Relaxed point defects in CdZnMg4Te2Se4 (P21)

Each is one defect in a periodic cell, named by the atoms that it adds and removes. Nearby atoms may have rearranged, and its site needn't be the most stable one. Unless it was free, the lattice is the bulk crystal's, which may come from another functional.

One Se vacancy (Cd4Mg16Se15Te8Zn4, charge +2), relaxed in r2SCAN+rVV10:
47
Lattice="8.6011 -6.0347 0.0221 8.6011 6.0347 0.0221 0.0107 0 12.8545" pbc="T T T"
Zn 11.893 0.416 0.608
Cd 16.141 -0.054 1.14
Cd 7.423 -0.043 1.118
Te 5.248 1.72 1.056
Te 13.996 1.741 1.105
Te 9.813 -4.465 1.167
Zn 3.292 -0.037 1.194
Te 9.723 1.533 1.288
Se 3.245 -1.253 3.309
Mg 9.129 -3.146 3.401
Mg 5.287 -2.745 3.41
Se 7.428 -1.334 3.44
Mg 5.922 2.871 3.393
Mg 9.773 3.325 3.416
Se 7.601 4.698 3.439
Mg 3.226 0.234 5.397
Se 9.621 1.749 5.442
Se 9.669 -4.372 5.497
Mg 7.536 0.198 5.504
Mg 16.127 0.193 5.531
Se 5.386 1.654 5.499
Se 14.021 1.716 5.461
Mg 11.808 0.619 5.879
Se 3.239 -1.352 7.421
Se 11.836 -1.358 7.402
Mg 9.662 -2.767 7.523
Mg 5.405 -2.743 7.532
Se 7.542 -1.335 7.512
Mg 5.391 3.261 7.527
Mg 9.653 3.311 7.539
Se 7.497 4.701 7.521
Se 9.698 -4.458 9.433
Se 9.72 1.595 9.44
Mg 3.252 0.203 9.473
Mg 11.862 0.207 9.47
Mg 7.508 0.31 9.476
Mg 16.092 0.288 9.527
Se 5.344 1.702 9.563
Se 13.945 1.709 9.585
Zn 5.343 -2.965 11.615
Cd 9.664 -3.042 11.636
Te 7.442 -1.43 11.619
Zn 5.407 3.029 11.613
Te 7.486 4.555 11.641
Te 11.922 -1.404 11.7
Cd 9.742 2.953 11.707
Te 3.304 -1.346 11.788

One Se vacancy (Cd4Mg16Se15Te8Zn4, charge -2), relaxed in r2SCAN+rVV10:
47
Lattice="8.6011 -6.0347 0.0221 8.6011 6.0347 0.0221 0.0107 0 12.8545" pbc="T T T"
Te 9.895 1.49 1.086
Te 9.617 -4.577 1.175
Zn 12.014 -0.022 1.207
Cd 7.482 0.088 1.194
Te 14.177 1.455 1.194
Te 5.355 1.898 1.216
Zn 3.31 0.218 1.259
Cd 7.884 5.121 2.08
Mg 9.76 3.38 3.122
Mg 9.632 -2.872 3.333
Mg 5.369 -2.822 3.329
Se 3.347 -1.258 3.266
Se 11.685 -1.325 3.294
Se 7.511 -1.395 3.405
Mg 5.516 3.782 3.65
Mg 15.681 -0.07 5.124
Se 9.48 -4.505 5.347
Mg 3.164 0.266 5.337
Mg 7.484 0.287 5.344
Mg 11.744 0.288 5.3
Se 9.599 1.832 5.282
Se 5.327 1.714 5.377
Se 13.835 1.796 5.502
Mg 9.617 -2.874 7.368
Se 7.528 -1.291 7.422
Se 11.755 -1.337 7.371
Mg 5.358 3.287 7.417
Mg 9.633 3.308 7.415
Se 7.482 4.741 7.445
Mg 5.349 -2.713 7.527
Se 3.199 -1.27 7.455
Se 9.689 -4.407 9.447
Mg 11.857 0.227 9.44
Se 9.706 1.648 9.393
Mg 16.108 0.225 9.544
Mg 3.267 0.255 9.538
Mg 7.517 0.277 9.471
Se 5.387 1.751 9.543
Se 13.967 1.732 9.609
Cd 9.743 -3.015 11.749
Te 7.443 -1.424 11.676
Te 11.974 -1.351 11.737
Zn 5.477 3.072 11.671
Cd 9.733 3.102 11.657
Zn 5.385 -3.113 11.818
Te 7.499 4.706 11.815
Te 3.422 -1.306 11.863

One Se vacancy (Cd4Mg16Se15Te8Zn4, charge -1, atomic moments summing to 0.3 μB), relaxed in r2SCAN+rVV10:
47
Lattice="8.6011 -6.0347 0.0221 8.6011 6.0347 0.0221 0.0107 0 12.8545" pbc="T T T"
Te 9.849 1.556 1.121
Te 9.631 -4.588 1.212
Zn 11.964 0.018 1.21
Cd 7.5 0.053 1.196
Zn 3.301 0.157 1.248
Te 14.146 1.471 1.189
Te 5.346 1.834 1.184
Cd 7.704 5.322 2.03
Mg 9.675 3.432 3.161
Mg 5.363 -2.818 3.334
Mg 9.677 -2.835 3.345
Se 3.305 -1.277 3.279
Se 11.758 -1.3 3.308
Se 7.521 -1.404 3.419
Mg 5.512 3.627 3.493
Mg 15.883 0.055 5.185
Mg 3.209 0.277 5.335
Mg 11.721 0.305 5.325
Se 9.593 1.85 5.281
Se 9.539 -4.469 5.362
Mg 7.498 0.287 5.356
Se 5.361 1.761 5.366
Se 13.884 1.724 5.464
Mg 9.62 -2.852 7.411
Se 3.236 -1.287 7.427
Se 7.517 -1.3 7.423
Se 11.753 -1.326 7.384
Mg 9.651 3.315 7.417
Se 7.479 4.738 7.407
Mg 5.367 -2.764 7.508
Mg 5.341 3.284 7.455
Se 9.692 -4.45 9.44
Se 9.69 1.652 9.391
Mg 3.286 0.229 9.523
Mg 11.832 0.219 9.469
Mg 16.097 0.213 9.543
Mg 7.509 0.272 9.472
Se 13.96 1.704 9.605
Se 5.382 1.755 9.561
Cd 9.723 3.097 11.639
Cd 9.726 -3.08 11.735
Te 7.467 -1.434 11.677
Zn 5.44 3.082 11.68
Zn 5.42 -3.106 11.777
Te 11.926 -1.359 11.775
Te 7.479 4.697 11.838
Te 3.427 -1.334 11.851

One Se vacancy (Cd4Mg16Se15Te8Zn4, charge -3, atomic moments summing to 0.3 μB), relaxed in r2SCAN+rVV10:
47
Lattice="8.6011 -6.0347 0.0221 8.6011 6.0347 0.0221 0.0107 0 12.8545" pbc="T T T"
Te 14.125 1.493 1.131
Te 9.551 -4.662 1.203
Zn 11.929 0.064 1.211
Zn 3.275 0.169 1.217
Cd 7.499 0.156 1.188
Te 9.854 1.657 1.234
Te 5.291 1.859 1.183
Cd 7.634 5.005 2.072
Se 3.382 -1.272 3.244
Mg 9.629 -2.883 3.316
Mg 5.394 -2.846 3.314
Se 11.659 -1.322 3.261
Se 7.519 -1.391 3.372
Mg 9.636 3.605 3.405
Mg 5.484 3.78 3.604
Mg 15.915 -0.279 5.088
Mg 11.851 0.24 5.295
Mg 3.186 0.254 5.303
Mg 7.524 0.265 5.333
Se 9.679 1.734 5.345
Se 9.556 -4.446 5.374
Se 5.359 1.691 5.359
Se 13.979 1.708 5.45
Mg 5.372 -2.756 7.449
Mg 9.653 -2.828 7.377
Se 3.223 -1.296 7.422
Se 7.53 -1.291 7.426
Se 11.804 -1.329 7.403
Mg 5.394 3.287 7.378
Mg 9.649 3.287 7.406
Se 7.516 4.717 7.513
Se 9.702 1.646 9.422
Se 9.689 -4.379 9.451
Mg 11.865 0.245 9.457
Mg 16.108 0.247 9.548
Mg 3.257 0.264 9.481
Mg 7.505 0.288 9.467
Se 5.371 1.766 9.531
Se 13.97 1.76 9.592
Te 7.459 -1.393 11.685
Zn 5.427 3.1 11.674
Cd 9.696 3.093 11.692
Cd 9.731 -3.058 11.813
Zn 5.366 -3.047 11.8
Te 3.378 -1.292 11.796
Te 11.916 -1.316 11.757
Te 7.467 4.707 11.773

One Te vacancy (Cd4Mg16Se16Te7Zn4, charge +2), loosely relaxed in r2SCAN+rVV10:
47
Lattice="8.6011 -6.0347 0.0221 8.6011 6.0347 0.0221 0.0107 0 12.8545" pbc="T T T"
Te 5.251 1.709 1.113
Te 13.948 1.701 1.085
Zn 3.285 -0.052 1.21
Te 9.694 1.589 1.184
Te 9.825 -4.454 1.264
Cd 7.436 -0.048 1.269
Cd 16.135 -0.036 1.289
Zn 11.866 0.405 1.763
Se 3.251 -1.317 3.297
Mg 5.347 -2.794 3.428
Mg 9.675 -2.734 3.448
Se 11.851 -1.329 3.385
Mg 5.404 3.277 3.431
Mg 9.725 3.265 3.431
Se 7.498 -1.42 3.477
Se 7.554 4.62 3.472
Se 9.706 -4.342 5.432
Mg 3.232 0.23 5.37
Mg 11.83 0.211 5.447
Mg 7.528 0.276 5.402
Mg 16.145 0.278 5.422
Se 5.363 1.684 5.431
Se 9.707 1.669 5.441
Se 13.96 1.659 5.474
Se 3.237 -1.352 7.42
Se 7.528 -1.337 7.415
Mg 9.666 3.282 7.45
Se 7.521 4.702 7.411
Mg 5.393 -2.759 7.462
Mg 9.656 -2.766 7.456
Se 11.839 -1.369 7.507
Mg 5.41 3.262 7.46
Mg 11.848 0.529 9.13
Se 9.689 -4.457 9.401
Mg 3.254 0.199 9.448
Mg 7.51 0.212 9.407
Mg 16.086 0.226 9.417
Se 9.64 1.644 9.465
Se 5.371 1.683 9.523
Se 13.993 1.742 9.605
Cd 9.317 -3.388 11.701
Zn 5.33 -2.947 11.651
Te 7.468 -1.393 11.68
Zn 5.783 2.652 11.657
Cd 9.699 3.081 11.679
Te 7.364 4.655 11.672
Te 3.312 -1.309 11.774

One Te vacancy (Cd4Mg16Se16Te7Zn4, charge -2), relaxed in r2SCAN+rVV10:
47
Lattice="8.6011 -6.0347 0.0221 8.6011 6.0347 0.0221 0.0107 0 12.8545" pbc="T T T"
Cd 15.748 -0.868 0.548
Te 9.665 1.858 0.943
Te 9.454 -4.788 1.148
Te 14.006 1.545 1.102
Zn 3.136 -0.078 1.193
Cd 7.548 0.094 1.209
Zn 11.724 0.231 1.151
Te 5.163 1.574 1.243
Se 11.737 -1.286 3.242
Mg 9.676 -2.906 3.255
Mg 5.368 -2.822 3.324
Mg 9.614 3.22 3.35
Se 3.212 -1.384 3.356
Se 7.547 -1.426 3.431
Mg 5.297 3.267 3.445
Se 7.456 4.624 3.361
Mg 16.144 0.221 5.341
Se 9.722 -4.353 5.412
Mg 3.257 0.172 5.428
Mg 7.538 0.226 5.422
Mg 11.823 0.215 5.356
Se 9.693 1.691 5.444
Se 5.369 1.689 5.531
Se 13.982 1.685 5.457
Se 7.594 4.722 7.391
Mg 9.738 -2.741 7.468
Se 7.552 -1.307 7.514
Se 11.896 -1.289 7.472
Mg 9.744 3.256 7.541
Mg 5.457 -2.865 7.585
Se 3.348 -1.324 7.555
Mg 5.455 3.271 7.613
Se 9.843 -4.377 9.424
Mg 16.397 0.047 9.632
Mg 3.466 0.336 9.637
Mg 7.584 0.335 9.564
Mg 11.878 0.269 9.579
Se 9.742 1.698 9.552
Se 14.155 1.557 9.666
Se 5.547 1.935 9.824
Cd 9.012 4.063 11.132
Zn 5.36 -3.05 11.719
Te 7.469 -1.457 11.708
Cd 9.74 -3.117 11.782
Te 3.292 -1.433 11.782
Te 11.896 -1.342 11.863
Zn 5.644 3.418 12.18

One Te vacancy (Cd4Mg16Se16Te7Zn4, charge +1, atomic moments summing to 0.4 μB), loosely relaxed in r2SCAN+rVV10:
47
Lattice="8.6011 -6.0347 0.0221 8.6011 6.0347 0.0221 0.0107 0 12.8545" pbc="T T T"
Te 5.225 1.712 1.137
Te 13.964 1.726 1.079
Zn 3.28 -0.052 1.235
Te 9.683 1.607 1.19
Te 9.872 -4.416 1.272
Cd 7.407 -0.02 1.296
Cd 16.187 0.011 1.309
Zn 11.871 0.47 1.782
Se 3.251 -1.336 3.321
Mg 5.359 -2.796 3.424
Mg 9.693 -2.731 3.434
Se 11.854 -1.294 3.385
Mg 5.387 3.275 3.419
Mg 9.711 3.271 3.428
Se 7.511 -1.423 3.493
Se 7.538 4.621 3.48
Se 9.708 -4.331 5.42
Mg 3.232 0.239 5.375
Mg 11.836 0.241 5.444
Mg 7.525 0.269 5.417
Mg 16.161 0.271 5.434
Se 5.368 1.687 5.422
Se 9.696 1.678 5.439
Se 13.983 1.664 5.474
Se 3.248 -1.363 7.409
Se 7.544 -1.322 7.439
Mg 5.404 3.269 7.45
Mg 9.664 3.296 7.448
Se 7.515 4.715 7.434
Mg 5.411 -2.752 7.463
Mg 9.674 -2.756 7.45
Se 11.847 -1.342 7.487
Mg 11.857 0.546 9.124
Se 9.741 -4.457 9.33
Mg 3.262 0.195 9.446
Mg 7.492 0.256 9.432
Mg 16.129 0.267 9.445
Se 9.651 1.66 9.445
Se 5.345 1.682 9.462
Se 13.995 1.76 9.591
Zn 5.371 -2.884 11.631
Zn 6.122 2.379 11.646
Cd 8.792 -3.8 11.683
Te 7.507 -1.338 11.693
Cd 9.637 3.103 11.667
Te 7.33 4.69 11.688
Te 3.294 -1.312 11.786

One Te vacancy (Cd4Mg16Se16Te7Zn4, charge -3, atomic moments summing to 0.4 μB), relaxed in r2SCAN+rVV10:
47
Lattice="8.6011 -6.0347 0.0221 8.6011 6.0347 0.0221 0.0107 0 12.8545" pbc="T T T"
Cd 7.412 5.077 0.653
Te 9.729 1.798 1.01
Te 14.081 1.492 1.106
Te 5.226 1.682 1.101
Te 9.553 -4.673 1.223
Zn 3.224 0.007 1.182
Cd 7.536 0.131 1.205
Zn 11.786 0.191 1.169
Mg 5.377 -2.835 3.286
Mg 9.72 -2.835 3.291
Se 3.237 -1.375 3.334
Se 11.798 -1.271 3.298
Se 7.543 -1.415 3.422
Mg 5.321 3.236 3.391
Mg 9.65 3.208 3.374
Se 7.482 4.59 3.466
Se 9.722 -4.34 5.43
Mg 3.238 0.155 5.41
Mg 7.533 0.216 5.414
Mg 11.832 0.226 5.398
Mg 16.14 0.249 5.368
Se 5.355 1.658 5.47
Se 9.687 1.683 5.483
Se 13.978 1.709 5.458
Se 7.532 4.716 7.374
Mg 9.727 -2.761 7.507
Se 3.274 -1.36 7.522
Se 7.537 -1.335 7.493
Se 11.871 -1.29 7.497
Mg 5.415 -2.85 7.588
Mg 5.411 3.231 7.557
Mg 9.667 3.244 7.602
Se 9.749 -4.39 9.46
Mg 7.529 0.294 9.546
Mg 16.265 0.005 9.633
Mg 3.35 0.263 9.614
Mg 11.818 0.273 9.621
Se 9.672 1.682 9.603
Se 14.082 1.588 9.66
Se 5.445 1.797 9.67
Cd 8.909 4.152 11.168
Te 7.45 -1.457 11.72
Cd 9.763 -3.061 11.807
Zn 5.337 -3.046 11.759
Te 3.248 -1.453 11.81
Zn 5.916 3.595 11.839
Te 11.964 -1.355 11.86

One Mg vacancy (Cd4Mg15Se16Te8Zn4, charge -2), loosely relaxed in r2SCAN+rVV10:
47
Lattice="8.6011 -6.0347 0.0221 8.6011 6.0347 0.0221 0.0107 0 12.8545" pbc="T T T"
Cd 7.484 -0.13 1.057
Te 5.315 1.697 1.086
Te 13.897 1.712 1.116
Te 9.767 -4.436 1.21
Zn 3.286 0.03 1.193
Zn 11.847 0.041 1.216
Cd 16.094 -0.01 1.199
Te 9.727 1.584 1.211
Se 3.25 -1.299 3.313
Se 11.847 -1.298 3.331
Mg 5.379 -2.78 3.416
Mg 9.697 -2.762 3.425
Se 7.528 -1.379 3.427
Mg 5.358 3.231 3.406
Mg 9.711 3.258 3.413
Se 7.524 4.634 3.451
Se 9.707 -4.354 5.448
Mg 3.251 0.225 5.416
Mg 11.823 0.227 5.433
Se 9.695 1.697 5.443
Mg 7.545 0.189 5.512
Mg 16.141 0.24 5.465
Se 5.386 1.684 5.456
Se 13.973 1.677 5.477
Mg 5.462 -2.741 7.527
Mg 9.628 -2.747 7.517
Se 3.249 -1.342 7.461
Se 7.545 -1.335 7.503
Se 11.851 -1.347 7.469
Se 7.536 4.699 7.475
Mg 5.383 3.207 7.595
Mg 9.705 3.204 7.584
Se 9.618 1.506 9.425
Se 9.688 -4.444 9.47
Mg 16.101 0.249 9.534
Mg 3.311 0.292 9.497
Mg 11.807 0.298 9.495
Se 5.404 1.674 9.589
Se 13.972 1.711 9.612
Te 7.432 -1.287 11.439
Cd 9.748 2.917 11.573
Zn 5.289 3.011 11.573
Zn 5.446 -2.909 11.666
Cd 9.597 -2.934 11.683
Te 7.452 4.554 11.685
Te 3.299 -1.341 11.793
Te 11.9 -1.314 11.809

One Mg vacancy (Cd4Mg15Se16Te8Zn4, charge -1, atomic moments summing to 0.6 μB), relaxed in r2SCAN+rVV10:
47
Lattice="8.6011 -6.0347 0.0221 8.6011 6.0347 0.0221 0.0107 0 12.8545" pbc="T T T"
Cd 7.476 -0.034 1.102
Te 5.282 1.709 1.102
Te 13.907 1.747 1.086
Te 9.735 -4.396 1.18
Zn 3.26 0.032 1.193
Zn 11.861 0.042 1.221
Cd 16.082 -0.015 1.213
Te 9.748 1.594 1.206
Se 3.226 -1.28 3.304
Se 11.855 -1.287 3.322
Mg 5.36 -2.757 3.415
Mg 9.692 -2.732 3.421
Se 7.513 -1.354 3.432
Mg 5.359 3.242 3.439
Mg 9.704 3.259 3.433
Se 7.522 4.638 3.455
Se 9.698 -4.338 5.431
Mg 3.234 0.231 5.419
Mg 11.84 0.222 5.438
Mg 7.545 0.209 5.536
Mg 16.141 0.242 5.471
Se 5.382 1.676 5.475
Se 9.704 1.683 5.455
Se 13.978 1.687 5.464
Mg 5.445 -2.74 7.508
Mg 9.65 -2.739 7.494
Se 3.233 -1.355 7.457
Se 11.883 -1.369 7.473
Se 7.545 -1.337 7.545
Se 7.542 4.688 7.483
Mg 5.418 3.178 7.612
Mg 9.696 3.179 7.595
Se 9.685 -4.449 9.438
Se 9.586 1.454 9.44
Mg 16.094 0.236 9.53
Mg 3.296 0.263 9.482
Mg 11.81 0.3 9.46
Se 5.418 1.622 9.642
Se 13.97 1.71 9.585
Te 7.44 -1.338 11.472
Cd 9.74 -2.962 11.614
Zn 5.362 -2.927 11.608
Cd 9.737 2.899 11.561
Zn 5.328 2.989 11.606
Te 7.453 4.556 11.694
Te 3.274 -1.331 11.788
Te 11.947 -1.287 11.795

One Cd vacancy (Cd3Mg16Se16Te8Zn4, charge -2), loosely relaxed in r2SCAN+rVV10:
47
Lattice="8.6011 -6.0347 0.0221 8.6011 6.0347 0.0221 0.0107 0 12.8545" pbc="T T T"
Te 5.538 1.541 1.096
Te 13.854 1.699 1.102
Te 9.809 -4.461 1.211
Cd 16.087 0.026 1.208
Zn 3.398 0.103 1.197
Zn 11.735 0.125 1.234
Te 9.479 1.37 1.242
Se 3.242 -1.317 3.277
Se 7.534 -1.318 3.341
Se 11.854 -1.308 3.311
Mg 5.35 3.202 3.275
Mg 9.728 3.193 3.274
Mg 5.448 -2.704 3.357
Mg 9.634 -2.694 3.374
Se 7.535 4.609 3.424
Mg 3.23 0.23 5.338
Mg 7.537 0.199 5.333
Se 9.688 -4.331 5.416
Mg 11.833 0.236 5.369
Mg 16.138 0.237 5.395
Se 5.37 1.693 5.422
Se 9.696 1.705 5.429
Se 13.983 1.698 5.432
Se 3.234 -1.323 7.434
Mg 5.395 -2.775 7.481
Mg 9.662 -2.77 7.48
Se 7.522 -1.298 7.472
Se 11.837 -1.323 7.458
Mg 5.377 3.233 7.499
Mg 9.677 3.242 7.498
Se 7.519 4.718 7.455
Se 9.679 -4.408 9.462
Mg 3.252 0.243 9.507
Mg 11.841 0.24 9.533
Mg 16.097 0.26 9.528
Se 9.671 1.615 9.485
Mg 7.491 0.182 9.603
Se 5.363 1.725 9.595
Se 13.964 1.732 9.586
Zn 5.438 -2.902 11.655
Cd 9.606 -2.922 11.709
Te 7.456 4.58 11.67
Te 3.293 -1.344 11.787
Te 11.928 -1.335 11.823
Zn 5.331 2.985 11.807
Te 7.422 -1.292 11.905
Cd 9.733 2.923 11.86

One Cd vacancy (Cd3Mg16Se16Te8Zn4, charge -1, atomic moments summing to 0.6 μB), loosely relaxed in r2SCAN+rVV10:
47
Lattice="8.6011 -6.0347 0.0221 8.6011 6.0347 0.0221 0.0107 0 12.8545" pbc="T T T"
Te 5.482 1.446 0.963
Te 13.887 1.728 1.13
Te 9.797 -4.431 1.237
Zn 3.299 0.014 1.185
Cd 16.089 0.009 1.203
Te 9.499 1.312 1.225
Zn 11.797 0.128 1.272
Se 11.923 -1.364 3.289
Se 3.224 -1.336 3.275
Se 7.532 -1.286 3.332
Mg 5.431 3.136 3.288
Mg 9.729 3.142 3.276
Mg 5.454 -2.691 3.399
Mg 9.644 -2.664 3.409
Se 7.559 4.586 3.408
Mg 3.208 0.23 5.335
Se 9.684 -4.316 5.433
Mg 7.552 0.186 5.362
Mg 11.865 0.216 5.351
Mg 16.143 0.235 5.392
Se 5.377 1.661 5.41
Se 9.716 1.675 5.422
Se 13.992 1.703 5.452
Se 3.217 -1.305 7.438
Mg 5.379 -2.762 7.499
Mg 9.672 -2.754 7.497
Se 7.519 -1.305 7.499
Se 11.851 -1.312 7.459
Mg 9.683 3.24 7.476
Mg 5.384 3.254 7.452
Se 7.531 4.725 7.456
Se 9.637 -4.325 9.541
Mg 3.191 0.273 9.494
Mg 11.88 0.25 9.528
Mg 16.097 0.269 9.53
Se 9.692 1.601 9.464
Se 5.336 1.717 9.531
Mg 7.487 0.247 9.555
Se 13.987 1.776 9.637
Zn 5.36 -2.878 11.711
Zn 5.357 2.977 11.676
Te 7.468 4.557 11.667
Cd 9.626 -2.845 11.798
Te 3.224 -1.346 11.764
Cd 9.717 2.858 11.84
Te 11.966 -1.324 11.851
Te 7.347 -1.187 11.939

One Zn vacancy (Cd4Mg16Se16Te8Zn3, charge -2), loosely relaxed in r2SCAN+rVV10:
47
Lattice="8.6011 -6.0347 0.0221 8.6011 6.0347 0.0221 0.0107 0 12.8545" pbc="T T T"
Te 13.734 1.634 1.097
Te 5.283 1.702 1.077
Te 9.741 -4.462 1.206
Zn 3.263 0.027 1.191
Cd 7.581 0.13 1.205
Cd 15.978 0.094 1.21
Te 9.96 1.443 1.259
Mg 5.375 -2.81 3.282
Se 3.235 -1.309 3.291
Mg 9.68 3.226 3.297
Mg 9.77 -2.726 3.402
Se 7.528 -1.413 3.418
Se 11.833 -1.304 3.369
Mg 5.279 3.297 3.391
Se 7.509 4.617 3.413
Mg 3.225 0.231 5.35
Se 9.67 -4.362 5.431
Mg 7.55 0.23 5.376
Mg 11.822 0.196 5.364
Mg 16.11 0.227 5.396
Se 5.383 1.667 5.428
Se 9.682 1.712 5.434
Se 13.97 1.699 5.44
Se 3.235 -1.331 7.429
Mg 5.387 -2.793 7.489
Mg 9.689 -2.787 7.481
Se 7.533 -1.323 7.457
Se 11.833 -1.327 7.476
Mg 5.363 3.246 7.482
Mg 9.67 3.25 7.498
Se 7.507 4.714 7.459
Se 9.669 -4.435 9.45
Mg 3.244 0.238 9.484
Mg 7.527 0.25 9.512
Mg 16.075 0.246 9.542
Se 9.698 1.628 9.482
Se 5.373 1.697 9.543
Mg 11.854 0.181 9.572
Se 13.96 1.733 9.598
Zn 5.271 3.091 11.623
Cd 9.823 -2.952 11.683
Te 7.468 -1.428 11.701
Te 7.461 4.571 11.69
Zn 5.382 -3.012 11.763
Te 3.314 -1.33 11.765
Te 11.95 -1.261 11.887
Cd 9.712 2.946 11.852

One Zn vacancy (Cd4Mg16Se16Te8Zn3, charge -1, atomic moments summing to 0.6 μB), loosely relaxed in r2SCAN+rVV10:
47
Lattice="8.6011 -6.0347 0.0221 8.6011 6.0347 0.0221 0.0107 0 12.8545" pbc="T T T"
Te 5.375 1.696 1.08
Te 13.606 1.675 1.092
Te 9.68 -4.473 1.216
Cd 7.657 0.036 1.209
Cd 15.92 0.02 1.207
Zn 3.274 0.092 1.205
Te 10.092 1.536 1.229
Se 3.234 -1.259 3.295
Se 11.807 -1.287 3.333
Mg 5.324 -2.78 3.352
Mg 9.769 -2.749 3.424
Se 7.524 -1.434 3.426
Mg 5.252 3.296 3.395
Mg 9.713 3.277 3.368
Se 7.493 4.607 3.417
Se 9.665 -4.365 5.444
Mg 3.222 0.246 5.383
Mg 7.53 0.232 5.386
Mg 11.812 0.177 5.367
Mg 16.113 0.224 5.411
Se 5.375 1.677 5.427
Se 9.675 1.7 5.427
Se 13.961 1.681 5.44
Se 3.233 -1.351 7.427
Mg 5.384 -2.802 7.488
Mg 9.684 -2.779 7.481
Se 7.524 -1.328 7.457
Se 11.836 -1.337 7.474
Mg 9.669 3.237 7.5
Mg 5.373 3.251 7.48
Se 7.519 4.709 7.467
Mg 3.251 0.254 9.441
Se 9.68 -4.426 9.451
Mg 7.516 0.237 9.507
Mg 16.098 0.25 9.536
Se 9.705 1.594 9.481
Se 5.381 1.699 9.542
Mg 11.869 0.155 9.569
Se 13.963 1.719 9.603
Zn 5.265 3.061 11.618
Zn 5.316 -2.978 11.697
Cd 9.847 -2.98 11.687
Te 7.473 -1.471 11.702
Te 7.453 4.55 11.688
Te 3.319 -1.26 11.762
Cd 9.77 2.998 11.753
Te 11.958 -1.267 11.903

One interstitial Se atom (Cd4Mg16Se17Te8Zn4, charge -2), relaxed in r2SCAN+rVV10:
49
Lattice="8.6011 -6.0347 0.0221 8.6011 6.0347 0.0221 0.0107 0 12.8545" pbc="T T T"
Zn 11.892 0.237 1.05
Te 5.297 1.686 1.092
Te 13.959 1.839 1.055
Te 9.773 -4.498 1.227
Zn 3.292 0.001 1.192
Te 9.733 1.721 1.153
Cd 7.539 0.006 1.286
Cd 16.04 -0.009 1.316
Se 11.86 -1.083 2.985
Se 3.261 -1.268 3.315
Mg 5.383 -2.758 3.433
Se 7.701 -1.609 3.369
Mg 9.713 3.293 3.443
Se 7.374 4.422 3.382
Mg 9.955 -2.931 3.589
Mg 5.136 3.089 3.578
Se 9.267 -4.754 5.423
Se 11.842 -2.978 5.448
Mg 11.836 -0.076 5.437
Mg 7.88 -0.019 5.37
Mg 15.797 -0.015 5.391
Mg 3.234 0.415 5.366
Se 5.804 1.275 5.434
Se 9.842 1.642 5.409
Se 13.836 1.637 5.432
Mg 9.913 -2.913 7.301
Mg 5.143 3.137 7.307
Mg 5.419 -2.752 7.394
Se 3.243 -1.32 7.373
Mg 9.649 3.29 7.386
Se 7.697 -1.491 7.472
Se 7.359 4.547 7.463
Se 11.834 -1.054 7.88
Mg 7.519 0.27 9.344
Se 9.694 -4.468 9.412
Mg 3.253 0.207 9.431
Mg 16.064 0.256 9.366
Se 5.341 1.694 9.518
Se 9.611 1.766 9.456
Se 14.035 1.856 9.578
Mg 11.839 0.544 9.723
Zn 5.472 -2.864 11.627
Zn 5.313 3.027 11.623
Cd 9.726 -3.062 11.671
Te 7.548 -1.308 11.653
Cd 9.607 3.193 11.668
Te 7.326 4.727 11.656
Te 3.345 -1.316 11.75
Te 11.901 -1.296 11.79

One interstitial Se atom (Cd4Mg16Se17Te8Zn4, charge -1, atomic moments summing to 0.6 μB), relaxed in r2SCAN+rVV10:
49
Lattice="8.6011 -6.0347 0.0221 8.6011 6.0347 0.0221 0.0107 0 12.8545" pbc="T T T"
Zn 11.9 0.155 0.992
Te 13.942 1.785 1.048
Te 5.284 1.693 1.092
Te 9.76 1.661 1.145
Te 9.783 -4.491 1.231
Zn 3.293 -0.011 1.194
Cd 7.518 0.025 1.266
Cd 16.066 -0.008 1.279
Se 11.86 -1.123 2.981
Se 3.26 -1.296 3.307
Mg 5.361 -2.801 3.402
Se 7.637 -1.579 3.365
Mg 9.731 3.256 3.409
Se 7.417 4.424 3.351
Mg 9.898 -2.841 3.54
Mg 5.153 3.174 3.522
Se 9.381 -4.709 5.349
Mg 7.763 0.037 5.332
Mg 15.887 -0.006 5.336
Mg 11.828 0.016 5.436
Mg 3.224 0.337 5.374
Se 5.654 1.368 5.376
Se 9.787 1.628 5.41
Se 13.887 1.611 5.432
Se 11.761 -2.68 5.694
Mg 9.78 -2.937 7.373
Mg 5.421 -2.766 7.393
Se 7.65 -1.437 7.435
Se 3.25 -1.343 7.379
Mg 5.241 3.125 7.387
Mg 9.66 3.283 7.388
Se 7.405 4.579 7.425
Se 11.869 -1.136 7.999
Se 9.685 -4.506 9.422
Mg 3.262 0.19 9.438
Mg 7.538 0.239 9.386
Mg 16.063 0.219 9.391
Se 9.616 1.753 9.444
Se 5.368 1.656 9.532
Se 14.072 1.866 9.581
Mg 11.865 0.645 9.763
Zn 5.337 2.997 11.626
Cd 9.721 -3.09 11.673
Zn 5.471 -2.87 11.653
Te 7.554 -1.336 11.669
Te 11.91 -1.334 11.711
Cd 9.63 3.16 11.681
Te 7.347 4.681 11.651
Te 3.346 -1.328 11.756
